Relaxed structures from a DFT study of the Frank partial of interstitial type in BAs (F-43m)

They can include metastable forms and reference structures, such as a clean host or a free molecule. Learned potentials proposed many of the starting structures, and made any amorphous part.

A clean dipole's atoms and cell (156 As and 156 B atoms), relaxed in r2SCAN:
312
Lattice="17.663 -17.9255 0.0275 17.8339 17.9255 -0.0667 0 0 6.7669" pbc="T T T"
B 22.332 -10.94 0.01
As 22.367 -8.88 0.033
As 16.441 -8.652 0.015
B 12.464 -8.13 0.011
B 18.423 -7.982 0.025
As 12.472 -6.017 0.033
As 18.453 -5.909 0.048
B 14.448 -5.228 0.045
As 8.523 -3.747 0.019
As 24.621 2.542 0.048
B 20.578 3.133 0.05
As 20.572 5.236 0.009
As 14.567 5.31 0.031
As 8.627 5.822 0.041
B 16.57 5.922 0.016
B 22.541 6.014 -0.013
B 10.623 6.318 0.038
As 16.579 7.992 -0.014
As 22.531 8.119 -0.04
As 10.633 8.412 0.026
B 18.555 8.654 -0.029
B 12.635 8.897 -0.002
As 12.652 10.954 -0.029
B 24.37 -8.393 0.055
As 24.395 -6.293 0.069
B 26.382 -5.798 0.076
B 20.462 -5.285 0.061
As 26.435 -3.682 0.109
As 20.511 -3.187 0.086
As 14.464 -3.122 0.071
B 22.531 -2.556 0.111
B 10.423 -2.548 0.078
B 16.483 -2.422 0.075
As 16.54 -0.324 0.098
B 18.549 0.342 0.101
B 12.585 0.445 0.147
As 18.569 2.439 0.058
As 12.533 2.597 0.081
B 14.544 3.214 0.061
B 8.585 3.709 0.056
As 22.555 -0.412 0.178
As 10.602 -0.195 0.229
B 24.565 0.262 0.315
B 27.644 1.104 1.227
As 7.101 -1.387 1.482
B 29.72 -0.985 1.505
As 5.186 0.968 1.51
As 29.668 0.979 1.482
B 33.307 1.721 1.542
As 27.521 3.163 1.541
As 19.412 16.2 1.535
B 17.54 16.904 1.539
As 17.354 -16.9 1.618
As 15.465 -14.145 1.646
As 29.401 -4.172 1.648
B 31.409 -3.723 1.631
As 31.546 -1.701 1.56
B 5.171 -1.001 1.551
B 3.352 1.702 1.567
B 5.576 4.196 1.639
B 29.392 4.201 1.572
B 25.453 6.366 1.616
As 25.459 8.455 1.622
B 21.517 8.742 1.65
As 15.608 10.752 1.645
As 21.497 10.807 1.626
B 17.568 11.394 1.63
B 23.425 11.64 1.614
As 17.559 13.44 1.598
B 19.477 14.138 1.587
As 21.219 -14.203 1.657
B 17.39 -13.439 1.657
As 11.534 -11.691 1.666
As 23.295 -11.697 1.7
As 17.405 -11.393 1.68
B 13.469 -10.829 1.677
B 19.373 -10.746 1.69
As 25.338 -9.196 1.748
As 13.473 -8.756 1.699
As 19.404 -8.691 1.714
B 9.54 -8.486 1.691
B 21.404 -8.116 1.727
B 15.44 -7.987 1.71
As 9.555 -6.397 1.699
As 21.44 -6.03 1.75
As 15.455 -5.903 1.733
B 11.456 -5.379 1.728
B 17.455 -5.21 1.743
As 5.529 -4.261 1.663
B 7.422 -3.355 1.708
B 17.558 3.137 1.745
B 23.588 3.211 1.73
As 17.569 5.222 1.712
As 23.556 5.369 1.681
As 11.588 5.515 1.734
B 19.561 5.908 1.697
B 13.589 6.061 1.718
B 7.654 6.637 1.72
As 19.557 7.987 1.666
As 13.603 8.138 1.692
B 15.599 8.702 1.675
B 9.666 9.215 1.721
B 11.696 11.717 1.661
As 27.344 -6.619 1.752
B 23.448 -5.473 1.765
As 23.508 -3.334 1.795
As 11.446 -3.205 1.763
As 17.489 -3.122 1.765
B 25.526 -2.78 1.844
B 19.513 -2.463 1.778
B 13.457 -2.42 1.769
As 19.552 -0.362 1.803
As 13.55 -0.291 1.821
B 21.56 0.317 1.841
B 15.545 0.381 1.793
As 21.595 2.443 1.75
As 15.544 2.485 1.757
As 9.555 2.858 1.782
B 11.56 3.401 1.763
B 9.658 0.711 1.965
As 25.536 -0.556 2.074
B 27.349 0.334 2.912
As 7.864 0.231 3.029
As 28.667 -1.385 3.197
B 32.445 -1.016 3.25
As 32.416 1.014 3.23
B 6.201 1.448 3.185
B 30.526 1.681 3.179
As 16.647 16.205 3.235
B 18.253 -16.201 3.309
As 18.333 -14.14 3.345
B 14.503 -13.475 3.341
B 4.504 -3.709 3.343
B 28.457 -3.403 3.336
As 4.33 -1.698 3.26
B 2.455 -1.018 3.284
As 2.456 1.013 3.265
As 6.533 3.434 3.328
B 26.489 3.695 3.27
As 30.432 3.685 3.256
As 26.452 5.787 3.294
B 28.361 6.791 3.296
As 22.531 8.119 3.343
B 24.457 9.033 3.317
As 18.545 10.711 3.326
As 24.454 11.103 3.309
B 20.486 11.427 3.314
B 14.649 11.465 3.333
As 14.676 13.492 3.298
As 20.44 13.463 3.285
B 16.616 14.141 3.285
B 20.283 -13.489 3.353
As 20.333 -11.46 3.379
As 14.481 -11.439 3.365
B 22.332 -10.94 3.393
B 16.428 -10.712 3.375
As 10.539 -9.061 3.38
As 22.367 -8.88 3.416
As 16.441 -8.652 3.398
B 24.37 -8.393 3.438
B 12.464 -8.13 3.394
B 18.423 -7.982 3.409
As 12.472 -6.017 3.416
As 18.453 -5.909 3.431
B 8.549 -5.84 3.387
B 20.462 -5.285 3.444
B 14.448 -5.228 3.428
As 8.522 -3.747 3.402
As 18.569 2.439 3.442
As 24.621 2.542 3.432
B 20.578 3.133 3.433
B 14.544 3.214 3.445
B 8.585 3.709 3.439
As 20.572 5.236 3.393
As 14.567 5.31 3.414
As 8.627 5.822 3.424
B 16.57 5.922 3.399
B 22.541 6.014 3.37
B 10.623 6.318 3.422
As 16.579 7.992 3.37
As 10.633 8.412 3.409
B 18.555 8.654 3.355
B 12.635 8.897 3.381
As 12.652 10.954 3.354
As 24.395 -6.293 3.453
B 26.382 -5.798 3.46
As 26.435 -3.682 3.492
As 20.511 -3.187 3.469
As 14.464 -3.122 3.455
B 22.531 -2.556 3.494
B 10.423 -2.548 3.461
B 16.483 -2.422 3.459
As 16.54 -0.324 3.482
B 18.549 0.342 3.485
B 12.585 0.445 3.531
As 12.533 2.597 3.464
As 22.555 -0.412 3.562
As 10.602 -0.195 3.612
B 24.566 0.262 3.698
B 27.645 1.104 4.611
As 31.547 -1.701 4.944
As 7.102 -1.387 4.866
B 5.172 -1.001 4.934
B 29.721 -0.985 4.889
As 5.186 0.968 4.893
As 29.668 0.979 4.866
B 33.307 1.721 4.925
As 27.521 3.163 4.925
As 19.412 16.2 4.918
B 17.54 16.904 4.923
As 17.354 -16.9 5.001
As 21.219 -14.203 5.041
As 15.465 -14.145 5.03
B 17.39 -13.439 5.04
As 11.534 -11.69 5.049
As 5.529 -4.261 5.047
As 29.401 -4.172 5.031
B 31.409 -3.723 5.014
B 3.352 1.702 4.951
B 5.576 4.196 5.023
B 29.392 4.201 4.956
B 25.453 6.366 4.999
As 19.557 7.987 5.05
As 25.459 8.455 5.006
B 21.517 8.742 5.033
As 15.608 10.752 5.028
As 21.497 10.807 5.009
B 17.568 11.394 5.013
B 23.425 11.64 4.997
B 11.696 11.717 5.044
As 17.559 13.44 4.981
B 19.477 14.138 4.97
As 23.295 -11.697 5.083
As 17.405 -11.393 5.064
B 13.469 -10.829 5.06
B 19.373 -10.746 5.074
As 25.338 -9.196 5.131
As 13.473 -8.756 5.083
As 19.404 -8.691 5.097
B 9.54 -8.486 5.074
B 21.404 -8.116 5.111
B 15.44 -7.987 5.093
As 27.344 -6.619 5.135
As 9.555 -6.397 5.082
As 21.44 -6.03 5.133
As 15.455 -5.903 5.116
B 23.448 -5.473 5.149
B 11.456 -5.379 5.111
B 17.455 -5.21 5.126
B 7.422 -3.354 5.092
As 11.446 -3.205 5.146
As 17.489 -3.122 5.148
As 21.595 2.443 5.134
As 15.544 2.485 5.14
B 17.558 3.137 5.128
B 23.588 3.211 5.114
B 11.56 3.401 5.147
As 17.569 5.222 5.095
As 23.556 5.369 5.064
As 11.588 5.516 5.117
B 19.561 5.908 5.08
B 13.589 6.061 5.101
B 7.654 6.637 5.104
As 13.603 8.138 5.076
B 15.599 8.702 5.058
B 9.666 9.215 5.104
As 23.508 -3.334 5.179
B 25.525 -2.78 5.228
B 19.513 -2.463 5.162
B 13.457 -2.42 5.152
As 19.552 -0.362 5.186
As 13.55 -0.291 5.204
B 21.56 0.317 5.225
B 15.545 0.381 5.176
As 9.555 2.858 5.165
B 9.658 0.711 5.349
As 25.536 -0.556 5.458
B 27.349 0.334 6.294
As 7.864 0.231 6.413
As 4.33 -1.698 6.644
As 28.667 -1.385 6.58
B 32.445 -1.016 6.633
As 2.456 1.013 6.649
As 32.416 1.014 6.614
B 6.201 1.448 6.568
B 30.525 1.681 6.563
As 30.431 3.685 6.64
As 16.647 16.205 6.619
B 18.253 -16.201 6.692
As 18.333 -14.14 6.729
B 14.503 -13.475 6.725
B 20.283 -13.489 6.736
As 14.481 -11.439 6.749
B 4.504 -3.709 6.726
B 28.457 -3.403 6.719
B 2.455 -1.018 6.668
As 6.533 3.434 6.711
B 26.489 3.695 6.653
As 26.452 5.787 6.678
B 28.361 6.791 6.679
B 24.457 9.033 6.7
As 18.545 10.711 6.709
As 24.454 11.103 6.692
B 20.486 11.427 6.697
B 14.649 11.465 6.717
As 14.676 13.492 6.681
As 20.44 13.463 6.668
B 16.616 14.141 6.668
As 20.333 -11.46 6.762
B 16.428 -10.712 6.759
As 10.539 -9.061 6.764
B 8.549 -5.84 6.77

A clean dipole's atoms and cell (156 As and 156 B atoms), relaxed in r2SCAN:
312
Lattice="17.6723 -17.9281 -0.0038 17.8462 17.9281 -0.042 0 0 6.7669" pbc="T T T"
As 18.844 -14.147 0.027
B 15.004 -13.48 0.011
B 20.794 -13.499 0.025
As 20.842 -11.47 0.002
As 14.985 -11.444 -0.004
B 22.843 -10.952 -0.006
B 16.934 -10.719 -0.004
B 4.998 -3.713 0.024
B 28.969 -3.433 0.043
B 32.97 -1.016 0.016
As 32.937 1.015 -0.007
B 31.043 1.684 -0.001
As 7.035 3.418 0.032
As 30.939 3.687 -0.04
As 19.05 10.709 -0.026
As 13.155 10.945 -0.021
B 20.991 11.426 -0.029
B 15.151 11.459 -0.019
As 15.181 13.486 -0.004
As 20.947 13.462 -0.013
B 17.12 14.138 -0.006
As 17.159 16.204 0.009
B 18.768 -16.209 0.064
As 4.819 -1.701 0.083
B 2.944 -1.026 0.072
As 2.959 1.007 0.086
As 29.144 -1.422 0.217
B 6.703 1.431 0.155
As 8.384 0.225 0.277
B 27.739 -0.112 1.147
As 25.881 -0.664 1.527
B 10.148 0.701 1.476
As 25.847 -9.209 1.65
B 23.935 -5.506 1.643
B 17.964 -5.215 1.65
As 23.978 -3.387 1.631
As 11.947 -3.206 1.625
As 17.999 -3.127 1.634
B 25.967 -2.845 1.62
B 20.025 -2.466 1.631
B 13.962 -2.424 1.624
As 20.07 -0.364 1.616
As 14.061 -0.294 1.584
B 22.085 0.319 1.605
B 16.055 0.375 1.606
As 22.094 2.447 1.617
As 16.049 2.48 1.622
As 10.06 2.847 1.611
B 18.062 3.134 1.625
B 24.074 3.229 1.611
As 28.034 3.238 1.623
B 12.063 3.395 1.62
As 18.073 5.22 1.637
As 24.055 5.38 1.623
As 12.092 5.508 1.638
B 20.064 5.908 1.635
B 14.092 6.057 1.642
B 25.954 6.372 1.611
As 20.061 7.987 1.648
As 25.965 8.461 1.625
B 22.021 8.743 1.645
As 17.855 -16.907 1.748
As 15.966 -14.152 1.711
B 17.894 -13.448 1.711
As 12.042 -11.685 1.685
As 23.806 -11.71 1.688
As 17.91 -11.402 1.692
B 13.977 -10.83 1.685
B 19.878 -10.758 1.69
As 13.978 -8.757 1.671
As 19.907 -8.704 1.672
B 10.039 -8.486 1.671
B 21.905 -8.134 1.665
B 15.946 -7.991 1.668
As 27.855 -6.63 1.65
As 10.054 -6.396 1.67
As 21.936 -6.053 1.651
As 15.961 -5.907 1.652
B 11.959 -5.379 1.651
As 6.026 -4.263 1.704
As 29.929 -4.208 1.695
B 7.915 -3.355 1.656
As 32.13 -1.717 1.722
As 30.308 0.989 1.738
B 28.328 1.267 1.66
B 33.816 1.715 1.701
As 4.06 3.714 1.724
B 6.081 4.185 1.72
B 29.918 4.212 1.654
B 8.157 6.627 1.654
As 14.106 8.133 1.655
B 16.101 8.7 1.657
B 10.167 9.207 1.652
As 16.111 10.75 1.672
As 22.003 10.807 1.657
B 18.07 11.394 1.67
B 23.931 11.642 1.651
B 12.204 11.693 1.68
As 18.062 13.44 1.686
B 19.979 14.137 1.684
B 14.262 14.193 1.697
B 18.029 16.902 1.718
As 2.06 -1.728 1.758
As 7.591 -1.389 1.844
B 5.662 -1.01 1.784
B 30.34 -0.986 1.779
As 5.69 0.959 1.831
B 3.857 1.694 1.78
B 28.163 0.328 3.085
As 11.116 -0.192 3.199
B 24.879 -8.405 3.344
As 24.901 -6.305 3.337
As 12.975 -6.018 3.345
As 18.96 -5.914 3.345
B 26.889 -5.808 3.338
B 20.971 -5.291 3.34
B 14.953 -5.233 3.34
As 9.018 -3.746 3.348
As 26.936 -3.686 3.326
As 21.021 -3.19 3.329
As 14.969 -3.126 3.32
B 23.045 -2.56 3.321
B 10.928 -2.543 3.311
B 16.99 -2.427 3.321
As 23.086 -0.406 3.302
As 17.05 -0.329 3.301
B 19.056 0.338 3.304
B 25.107 0.28 3.276
B 13.099 0.437 3.262
As 19.072 2.436 3.315
As 13.038 2.591 3.305
As 25.116 2.561 3.282
B 21.08 3.135 3.312
B 15.048 3.209 3.315
B 9.091 3.698 3.328
B 26.957 3.745 3.283
As 21.074 5.237 3.324
As 15.071 5.305 3.33
As 9.129 5.809 3.336
As 26.948 5.821 3.307
B 17.073 5.919 3.331
B 23.044 6.018 3.321
B 11.125 6.309 3.334
As 17.082 7.989 3.344
As 23.037 8.122 3.333
As 11.134 8.402 3.342
B 19.058 8.653 3.343
B 24.966 9.033 3.326
B 18.763 -16.208 3.44
As 18.842 -14.147 3.408
B 15.01 -13.479 3.401
B 20.793 -13.499 3.407
As 20.842 -11.47 3.385
As 14.988 -11.444 3.381
B 11.024 -11.131 3.368
B 22.843 -10.952 3.378
B 16.936 -10.718 3.381
As 11.038 -9.058 3.365
As 22.876 -8.892 3.359
As 16.947 -8.658 3.364
B 12.967 -8.131 3.36
B 18.931 -7.989 3.36
As 7.117 -6.823 3.379
B 9.051 -5.838 3.366
B 4.998 -3.712 3.406
B 28.96 -3.432 3.359
As 29.245 -1.425 3.435
B 2.946 -1.025 3.449
B 32.952 -1.018 3.44
As 32.956 1.013 3.422
As 7.035 3.418 3.416
As 30.954 3.678 3.36
B 13.138 8.888 3.353
As 19.05 10.71 3.356
As 13.156 10.943 3.37
B 20.99 11.426 3.353
B 15.151 11.461 3.371
As 15.181 13.489 3.391
As 20.947 13.462 3.368
B 17.12 14.138 3.387
As 17.149 16.203 3.426
As 4.82 -1.7 3.461
As 2.955 1.007 3.462
B 6.704 1.431 3.54
B 31.076 1.67 3.452
As 8.382 0.222 3.664
B 28.132 1.118 4.569
B 10.147 0.7 4.861
As 27.972 3.156 4.94
As 25.846 -9.212 5.033
B 21.918 -8.12 5.048
As 27.85 -6.633 5.032
As 21.956 -6.029 5.034
As 15.958 -5.909 5.036
B 23.971 -5.47 5.028
B 11.96 -5.379 5.035
B 17.96 -5.217 5.033
B 7.914 -3.355 5.038
As 24.043 -3.312 5.017
As 11.947 -3.205 5.009
As 17.994 -3.129 5.016
B 26.087 -2.76 5.016
B 20.015 -2.469 5.013
B 13.963 -2.424 5.007
As 20.054 -0.366 4.993
As 26.172 -0.389 4.972
As 14.062 -0.294 4.968
B 22.054 0.313 4.978
B 16.057 0.375 4.99
As 22.095 2.442 4.999
As 16.049 2.48 5.005
As 10.059 2.846 4.994
B 18.061 3.134 5.009
B 24.092 3.208 4.996
B 12.063 3.394 5.003
B 29.89 4.183 5.024
As 18.072 5.22 5.02
As 24.06 5.371 5.009
As 12.092 5.507 5.022
B 20.063 5.909 5.018
B 14.093 6.054 5.026
B 25.955 6.374 5.008
B 8.156 6.626 5.037
As 20.06 7.988 5.031
As 14.108 8.129 5.039
As 25.966 8.462 5.019
B 16.102 8.697 5.04
B 22.02 8.745 5.027
B 10.166 9.205 5.034
As 22.002 10.809 5.04
B 23.93 11.642 5.033
As 17.881 -16.906 5.138
B 16.011 -16.207 5.132
As 15.978 -14.148 5.096
B 17.901 -13.443 5.096
As 12.025 -11.7 5.062
As 23.805 -11.712 5.071
As 17.916 -11.397 5.076
B 13.969 -10.839 5.066
B 19.884 -10.752 5.073
As 13.973 -8.762 5.054
As 19.914 -8.695 5.055
B 10.039 -8.486 5.057
B 15.943 -7.994 5.052
As 10.054 -6.396 5.055
As 6.024 -4.263 5.086
As 29.902 -4.174 5.08
As 2.079 -1.73 5.138
As 32.006 -1.696 5.132
As 30.102 0.961 5.121
As 4.057 3.713 5.108
B 6.079 4.184 5.103
As 16.114 10.746 5.055
B 18.073 11.391 5.053
B 12.191 11.713 5.06
As 18.068 13.436 5.069
B 19.985 14.135 5.067
B 14.237 14.204 5.082
B 18.061 16.905 5.098
As 7.585 -1.39 5.229
B 5.655 -1.01 5.168
B 30.136 -0.987 5.211
As 5.686 0.959 5.213
B 3.851 1.693 5.163
As 11.117 -0.193 6.582
B 25.035 0.288 6.627
B 13.099 0.437 6.645
As 11.039 -9.064 6.748
As 22.875 -8.892 6.742
As 16.946 -8.658 6.746
B 24.879 -8.407 6.726
B 12.967 -8.133 6.743
B 18.93 -7.989 6.743
As 24.9 -6.308 6.721
As 12.975 -6.019 6.729
As 18.959 -5.915 6.727
B 9.05 -5.836 6.749
B 26.888 -5.815 6.719
B 20.969 -5.292 6.722
B 14.953 -5.233 6.724
As 9.018 -3.745 6.73
As 26.942 -3.701 6.719
As 21.017 -3.191 6.704
As 14.969 -3.126 6.704
B 23.037 -2.561 6.698
B 10.928 -2.542 6.694
B 16.991 -2.427 6.706
As 23.05 -0.406 6.652
As 17.052 -0.329 6.688
B 19.062 0.338 6.69
As 19.073 2.436 6.698
As 25.108 2.542 6.7
As 13.039 2.591 6.689
B 21.08 3.134 6.694
B 15.048 3.209 6.699
B 9.091 3.698 6.712
B 26.988 3.653 6.677
As 21.074 5.237 6.706
As 15.071 5.304 6.714
As 9.129 5.81 6.719
As 26.963 5.778 6.688
B 17.073 5.919 6.716
B 23.042 6.019 6.702
B 11.125 6.31 6.718
As 17.082 7.989 6.729
As 23.035 8.124 6.714
As 11.134 8.403 6.725
B 19.058 8.653 6.727
B 13.137 8.889 6.731
B 24.961 9.043 6.709
B 11.028 -11.142 6.753
As 7.115 -6.818 6.762

A clean dipole's atoms and cell (156 As and 156 B atoms), relaxed in r2SCAN:
312
Lattice="17.6723 -17.9282 0.0037 17.8459 17.9282 0.0429 0 0 6.7669" pbc="T T T"
As 10.791 -9.063 0.018
As 22.628 -8.891 0.024
As 16.699 -8.657 0.02
B 24.632 -8.406 0.041
B 12.72 -8.132 0.023
B 18.683 -7.988 0.023
As 6.868 -6.816 0.004
As 24.653 -6.307 0.046
As 12.728 -6.018 0.038
As 18.712 -5.914 0.04
B 8.803 -5.835 0.017
B 26.641 -5.814 0.048
B 20.722 -5.291 0.045
B 14.706 -5.232 0.042
As 8.771 -3.743 0.036
As 26.694 -3.7 0.048
As 8.882 5.811 0.047
B 10.878 6.311 0.049
As 16.835 7.99 0.038
As 10.887 8.405 0.042
B 18.811 8.654 0.04
B 12.89 8.891 0.036
As 20.77 -3.19 0.062
As 14.722 -3.125 0.062
B 22.79 -2.559 0.069
B 10.681 -2.541 0.072
B 16.744 -2.426 0.061
As 22.803 -0.405 0.114
As 16.805 -0.328 0.079
B 18.815 0.339 0.077
B 24.788 0.29 0.14
B 12.852 0.439 0.121
As 18.826 2.437 0.069
As 24.861 2.543 0.067
As 12.791 2.592 0.078
B 20.832 3.135 0.073
B 14.801 3.21 0.068
B 8.844 3.699 0.055
B 26.74 3.654 0.09
As 20.827 5.238 0.061
As 14.824 5.306 0.053
As 26.716 5.779 0.08
B 16.826 5.921 0.051
B 22.795 6.02 0.065
B 28.627 6.788 0.056
As 22.788 8.125 0.053
B 24.714 9.044 0.058
As 10.87 -0.191 0.184
As 7.337 -1.389 1.537
As 17.634 -16.905 1.629
As 1.832 -1.729 1.628
As 31.759 -1.695 1.635
B 5.408 -1.009 1.599
B 29.889 -0.986 1.556
As 5.439 0.96 1.553
As 29.855 0.962 1.646
B 3.604 1.694 1.604
As 15.731 -14.147 1.67
B 17.654 -13.442 1.67
As 11.778 -11.699 1.704
As 23.558 -11.71 1.696
As 17.669 -11.396 1.69
B 13.722 -10.837 1.7
B 19.637 -10.751 1.693
As 25.599 -9.21 1.734
As 13.726 -8.761 1.712
As 19.667 -8.694 1.712
B 9.792 -8.484 1.709
B 21.671 -8.119 1.718
B 15.696 -7.993 1.715
As 27.603 -6.632 1.735
As 9.807 -6.395 1.712
As 21.709 -6.027 1.733
As 15.711 -5.908 1.731
B 23.723 -5.469 1.739
B 11.712 -5.378 1.732
B 17.713 -5.216 1.734
As 5.777 -4.262 1.68
As 29.655 -4.172 1.687
B 31.662 -3.722 1.689
B 7.667 -3.354 1.728
B 33.61 1.722 1.677
As 3.81 3.714 1.659
B 5.832 4.185 1.664
B 29.643 4.184 1.743
As 17.825 5.221 1.747
As 11.845 5.508 1.745
B 19.816 5.91 1.749
B 13.845 6.056 1.741
B 7.909 6.627 1.73
As 19.813 7.989 1.736
As 13.86 8.13 1.728
As 25.718 8.463 1.748
B 15.855 8.698 1.727
B 21.773 8.747 1.74
B 9.919 9.206 1.733
As 15.866 10.748 1.712
As 21.755 10.81 1.727
B 17.826 11.392 1.714
B 23.683 11.644 1.734
B 11.943 11.715 1.707
As 17.821 13.437 1.698
B 19.737 14.136 1.7
B 17.813 16.906 1.669
As 23.796 -3.311 1.75
As 11.7 -3.204 1.758
As 17.747 -3.128 1.75
B 25.84 -2.759 1.751
B 19.768 -2.468 1.754
B 13.716 -2.423 1.759
As 19.807 -0.365 1.774
As 25.925 -0.388 1.795
As 13.815 -0.293 1.799
B 21.807 0.315 1.789
B 15.81 0.376 1.777
As 21.848 2.443 1.768
As 15.802 2.481 1.762
As 9.812 2.847 1.773
B 17.814 3.135 1.758
B 23.845 3.21 1.771
As 27.725 3.158 1.827
B 11.816 3.395 1.763
As 23.813 5.373 1.758
B 25.708 6.375 1.759
B 9.9 0.701 1.906
B 27.885 1.12 2.198
As 8.135 0.223 3.103
B 6.456 1.432 3.227
B 18.516 -16.207 3.327
As 4.573 -1.699 3.305
As 28.998 -1.424 3.332
B 2.698 -1.024 3.318
B 32.705 -1.016 3.327
As 2.708 1.009 3.304
As 32.708 1.015 3.345
B 30.828 1.671 3.315
As 16.901 16.204 3.342
As 18.595 -14.146 3.359
B 14.763 -13.478 3.366
B 20.546 -13.498 3.359
As 20.595 -11.469 3.381
As 14.741 -11.443 3.385
B 22.596 -10.951 3.389
B 16.689 -10.717 3.386
As 10.791 -9.057 3.401
As 22.629 -8.89 3.408
As 16.7 -8.657 3.403
B 24.632 -8.404 3.423
B 12.72 -8.13 3.407
B 18.684 -7.987 3.406
As 6.87 -6.822 3.388
As 24.654 -6.304 3.43
As 12.727 -6.017 3.421
As 18.713 -5.913 3.421
B 8.803 -5.837 3.401
B 26.641 -5.807 3.429
B 20.724 -5.29 3.426
B 14.706 -5.231 3.426
B 4.75 -3.711 3.36
As 8.771 -3.744 3.419
As 26.689 -3.685 3.44
B 28.713 -3.431 3.408
As 20.774 -3.189 3.438
As 14.722 -3.125 3.447
B 22.797 -2.559 3.446
B 16.743 -2.426 3.446
As 6.788 3.419 3.35
B 8.844 3.699 3.438
As 30.706 3.679 3.407
As 20.827 5.239 3.443
As 14.824 5.306 3.437
As 8.882 5.81 3.431
B 16.826 5.92 3.435
B 22.797 6.019 3.446
B 10.878 6.311 3.433
B 28.623 6.799 3.442
As 16.835 7.99 3.423
As 22.789 8.123 3.434
As 10.887 8.404 3.425
B 18.81 8.654 3.424
B 12.89 8.889 3.414
B 24.719 9.034 3.441
As 18.803 10.711 3.411
As 12.908 10.944 3.397
B 20.743 11.428 3.415
B 14.903 11.462 3.396
As 14.934 13.49 3.376
As 20.699 13.464 3.399
B 16.873 14.139 3.381
B 10.681 -2.542 3.455
As 22.838 -0.405 3.465
As 16.803 -0.328 3.466
B 18.809 0.339 3.463
B 24.859 0.281 3.491
B 12.852 0.439 3.505
As 18.825 2.437 3.452
As 12.791 2.592 3.462
As 24.869 2.562 3.485
B 20.832 3.136 3.454
B 14.801 3.21 3.452
B 26.71 3.746 3.485
As 26.701 5.822 3.46
As 10.869 -0.191 3.568
B 27.916 0.329 3.682
As 7.344 -1.387 4.922
As 5.443 0.96 4.936
As 17.608 -16.905 5.018
As 1.813 -1.727 5.009
As 31.883 -1.716 5.045
B 5.415 -1.008 4.982
B 30.093 -0.984 4.988
As 30.06 0.99 5.029
B 3.61 1.695 4.986
As 3.812 3.715 5.042
B 5.833 4.186 5.047
B 17.781 16.903 5.05
As 15.719 -14.151 5.055
B 17.647 -13.447 5.055
As 11.795 -11.683 5.082
As 23.559 -11.709 5.079
As 17.663 -11.401 5.074
B 13.73 -10.828 5.081
B 19.631 -10.757 5.077
As 25.6 -9.208 5.117
As 13.731 -8.756 5.095
As 19.66 -8.703 5.095
B 9.792 -8.485 5.095
B 21.658 -8.133 5.102
B 15.699 -7.99 5.098
As 27.608 -6.629 5.117
As 9.806 -6.395 5.097
As 21.689 -6.052 5.116
As 15.714 -5.906 5.114
B 23.688 -5.504 5.124
B 11.712 -5.378 5.116
B 17.717 -5.214 5.117
As 5.779 -4.262 5.062
As 29.682 -4.207 5.072
B 31.687 -3.734 5.074
B 7.668 -3.353 5.11
As 23.731 -3.386 5.136
As 11.7 -3.204 5.142
As 17.752 -3.126 5.133
B 25.719 -2.844 5.147
B 19.778 -2.465 5.136
B 13.715 -2.423 5.143
B 28.08 1.269 5.107
B 33.568 1.716 5.066
As 15.802 2.481 5.145
B 17.815 3.135 5.142
As 27.786 3.239 5.144
B 11.816 3.396 5.147
B 29.671 4.213 5.113
As 17.826 5.221 5.13
As 23.808 5.381 5.144
As 11.845 5.509 5.128
B 19.817 5.909 5.132
B 13.845 6.058 5.125
B 7.91 6.628 5.113
As 19.814 7.988 5.119
As 13.859 8.135 5.112
As 25.718 8.462 5.142
B 15.853 8.701 5.11
B 21.774 8.744 5.122
B 9.92 9.208 5.115
As 15.863 10.752 5.095
As 21.756 10.809 5.11
B 17.823 11.395 5.097
B 23.684 11.643 5.116
B 11.957 11.694 5.087
As 17.815 13.441 5.081
B 19.732 14.138 5.084
As 25.634 -0.662 5.239
As 19.823 -0.363 5.151
As 13.814 -0.293 5.183
B 21.838 0.32 5.162
B 15.808 0.376 5.161
As 21.847 2.448 5.15
As 9.813 2.848 5.156
B 23.827 3.231 5.156
B 25.707 6.373 5.156
B 9.901 0.703 5.29
B 27.492 -0.11 5.621
As 28.896 -1.421 6.55
As 8.137 0.226 6.49
B 6.456 1.432 6.611
B 18.521 -16.207 6.702
As 18.597 -14.146 6.74
B 20.547 -13.498 6.742
B 4.751 -3.712 6.742
B 28.722 -3.432 6.724
As 4.572 -1.7 6.683
B 2.696 -1.025 6.695
As 2.712 1.008 6.681
As 6.788 3.42 6.734
B 14.757 -13.479 6.755
As 20.595 -11.469 6.765
As 14.738 -11.443 6.771
B 22.596 -10.951 6.773
B 16.687 -10.717 6.771
B 32.723 -1.014 6.752
As 32.69 1.016 6.774
B 30.795 1.686 6.768
As 30.691 3.688 6.807
As 18.803 10.711 6.793
As 12.908 10.947 6.788
B 20.743 11.427 6.796
B 14.904 11.46 6.786
As 14.933 13.488 6.771
As 20.699 13.464 6.78
B 16.873 14.14 6.773
As 16.912 16.205 6.758

The stacking fault alone (7 As and 7 B atoms), relaxed in r2SCAN:
14
Lattice="2.9301 0 1.6917 0 19.3815 0 0 0 3.3834" pbc="T T T"
B 1.709 7.274 1.692
As 1.709 9.345 1.692
B 1.709 15.56 1.692
As 1.709 17.654 1.692
As 2.686 1.035 3.383
B 0.732 1.726 3.383
As 0.732 3.819 3.383
B 2.686 4.515 3.383
As 2.686 6.583 3.383
B 0.732 10.036 3.383
As 0.732 12.108 3.383
B 2.686 12.798 3.383
As 2.686 14.868 3.383
B 2.686 18.349 3.383
